Relaxed structures: P-3m1 La2O2Se(0001) on P-3m1 La2O2S(0001)

1 cell of La2O2Se(0001) on 1 of La2O2S(0001), with [1-210] along [11-20]; the film is strained by −0.8% and −0.8% in the plane and +0.8% along its normal. The learned potential PET-MAD placed the film on the substrate, for up to three pairs of terminations. DFT then relaxed up to 6 Å on each side of the interface, with the rest of the substrate held and the rest of the film rigid, and the same atoms of each slab alone.

The interface (12 La, 12 O, 3 S and 3 Se atoms), relaxed in r2SCAN+rVV10:
30
Lattice="4.0424 0 0 -2.0212 3.5008 0 0 0 53.76" pbc="T T F"
O -0.005 2.33 6.609
La 2.015 1.164 7.178
S 4.037 0.001 9.145
La -0.007 2.331 11.102
O 2.021 1.167 11.735
O 0 2.334 13.515
La 2.021 1.167 14.149
S 0 0 16.09
La 0 2.334 18.031
O 2.021 1.167 18.666
O 0 2.334 20.446
La 2.021 1.167 21.083
S -2.021 3.5 23.025
La 0 2.333 24.969
O 2.022 1.166 25.606
O 0.001 2.332 27.384
La 2.021 1.165 28.021
Se 2.022 3.498 30.091
La 0 2.331 32.16
O 2.022 1.165 32.799
O 0.001 2.332 34.579
La 2.022 1.165 35.217
Se 2.022 3.499 37.293
La 0.001 2.332 39.369
O 2.022 1.165 40.007
O 0.001 2.332 41.787
La 2.022 1.165 42.425
Se 2.019 3.5 44.509
La 0 2.329 46.6
O 2.023 1.162 47.156

The strained slab of P-3m1 La2O2Se(0001) alone (6 La, 6 O and 3 Se atoms), relaxed in r2SCAN+rVV10:
15
Lattice="4.0424 0 0 -2.0212 3.5008 0 0 0 33.6" pbc="T T F"
O 0 2.329 6.962
La 2.022 1.165 7.528
Se 2.022 3.498 9.595
La 0.001 2.33 11.665
O 2.023 1.163 12.305
O 0.002 2.33 14.085
La 2.023 1.163 14.723
Se -2.019 3.497 16.799
La 0.002 2.33 18.875
O 2.023 1.163 19.513
O 0.002 2.33 21.293
La 2.023 1.163 21.931
Se 2.02 3.498 24.015
La 0.001 2.328 26.106
O 2.024 1.161 26.662
